Relaxed surfaces of Y3MnAu5 (R-3)

Miller indices refer to the conventional cell with roughly a = 8.5 Å, c = 18.1 Å. A slab's termination, or an adsorbate's site, needn't be the most stable one. Unless it was free, the lattice is the bulk crystal's, which may come from another functional.

A (0001) slab with H added as an adsorbate (40 Au, 1 H, 8 Mn and 24 Y atoms, net moment 32.3 μB), relaxed in RPBE with the first 37 atoms held:
73
Lattice="8.6435 0 0 0 14.9709 0 0 0 27.5815" pbc="T T F"
Au 8.617 14.968 6.612
Mn 4.315 2.505 6.915
Mn 0 9.974 6.967
Au 3.216 0.032 7.583
Au 7.025 2.74 7.558
Au 7.076 12.209 7.584
Au 2.753 4.692 7.661
Au 7.484 7.525 7.676
Au 2.684 10.241 7.683
Y 6.118 0.07 8.281
Y 1.305 2.124 8.266
Y 5.557 5.195 8.304
Y 1.736 7.552 8.311
Y 5.678 9.719 8.32
Y 1.199 12.779 8.277
Au 8.642 4.971 8.656
Au 4.319 12.496 8.672
Au 4.339 2.501 9.682
Au 8.627 9.971 9.741
Au 4.321 7.491 9.862
Au 0.002 14.968 10.014
Y 7.376 2.919 10.713
Y 2.428 4.933 10.699
Y 7.466 7.122 10.713
Y 3.057 10.395 10.714
Y 6.756 12.419 10.728
Y 3.164 14.612 10.716
Au 5.308 5.015 11.347
Au 6.004 0.381 11.374
Au 1.652 2.101 11.368
Au 1.678 7.863 11.359
Au 5.967 9.581 11.364
Au 0.996 12.487 11.387
Mn 4.319 2.498 12.397
Au 0.01 4.995 12.541
Mn 0.004 9.978 12.481
Au 4.311 12.472 12.541
Mn 4.308 7.491 12.602
Mn 0.001 -0.001 12.682
Au 2.671 0.393 13.71
Au 6.962 2.109 13.702
Au 3.313 4.978 13.709
Au 6.98 7.885 13.717
Au 2.628 9.604 13.723
Au 7.647 12.46 13.732
Y 6.19 5.04 14.341
Y 1.169 2.858 14.366
Y 1.249 7.079 14.366
Y 5.483 10.344 14.366
Y 1.882 12.535 14.369
Y 5.58 14.548 14.361
Au 4.309 2.513 15.076
Au 8.616 9.994 15.212
Au 4.301 7.472 15.342
Au 8.629 14.968 15.398
Au 0.031 4.94 16.373
Au 4.314 12.474 16.42
Y 7.255 7.754 16.746
Y 3.006 0.345 16.8
Y 6.869 2.379 16.776
Y 2.557 9.924 16.767
Y 7.373 12.264 16.781
Y 3.096 4.718 16.943
Au 5.947 5.197 17.381
Au 1.518 7.264 17.361
Au 5.423 9.9 17.422
Au 1.545 12.759 17.407
Au 1.109 2.432 17.501
Au 5.92 14.715 17.534
Mn 4.256 7.424 18.087
Mn 8.639 14.94 18.178
Au 4.378 2.406 18.461
H 3.423 6.041 18.737

A (0001) slab (40 Au, 8 Mn and 24 Y atoms, net moment 32.4 μB), relaxed in RPBE with the first 37 atoms held:
72
Lattice="8.6435 0 0 0 14.9709 0 0 0 27.5815" pbc="T T F"
Au 8.617 14.968 6.612
Mn 4.315 2.505 6.915
Mn 0 9.974 6.967
Au 3.216 0.032 7.583
Au 7.025 2.74 7.558
Au 7.076 12.209 7.584
Au 2.753 4.692 7.661
Au 7.484 7.525 7.676
Au 2.684 10.241 7.683
Y 6.118 0.07 8.281
Y 1.305 2.124 8.266
Y 5.557 5.195 8.304
Y 1.736 7.552 8.311
Y 5.678 9.719 8.32
Y 1.199 12.779 8.277
Au 8.642 4.971 8.656
Au 4.319 12.496 8.672
Au 4.339 2.501 9.682
Au 8.627 9.971 9.741
Au 4.321 7.491 9.862
Au 0.002 14.968 10.014
Y 7.376 2.919 10.713
Y 2.428 4.933 10.699
Y 7.466 7.122 10.713
Y 3.057 10.395 10.714
Y 6.756 12.419 10.728
Y 3.164 14.612 10.716
Au 5.308 5.015 11.347
Au 6.004 0.381 11.374
Au 1.652 2.101 11.368
Au 1.678 7.863 11.359
Au 5.967 9.581 11.364
Au 0.996 12.487 11.387
Mn 4.319 2.498 12.397
Au 0.01 4.995 12.541
Mn 0.004 9.978 12.481
Au 4.311 12.472 12.541
Mn 4.31 7.49 12.601
Mn 0 14.968 12.683
Au 2.668 0.393 13.71
Au 6.955 2.115 13.702
Au 3.318 4.981 13.692
Au 6.986 7.888 13.714
Au 2.633 9.604 13.721
Au 7.654 12.455 13.733
Y 6.201 5.049 14.348
Y 1.152 2.854 14.357
Y 1.254 7.075 14.365
Y 5.491 10.348 14.366
Y 1.887 12.535 14.379
Y 5.582 14.547 14.365
Au 4.313 2.498 15.066
Au 8.633 9.979 15.22
Au 4.323 7.495 15.341
Au 8.621 0.001 15.398
Au 8.638 4.973 16.404
Au 4.316 12.496 16.425
Y 3.005 0.368 16.808
Y 6.844 2.425 16.792
Y 3.111 4.694 16.795
Y 7.272 7.747 16.756
Y 2.578 9.912 16.767
Y 7.396 12.276 16.778
Au 1.625 7.226 17.402
Au 5.47 9.943 17.406
Au 1.559 12.772 17.413
Au 1.1 2.463 17.492
Au 5.878 5.257 17.492
Au 5.929 14.732 17.525
Mn 4.31 7.49 18.112
Mn 8.642 14.961 18.166
Au 4.341 2.498 18.454
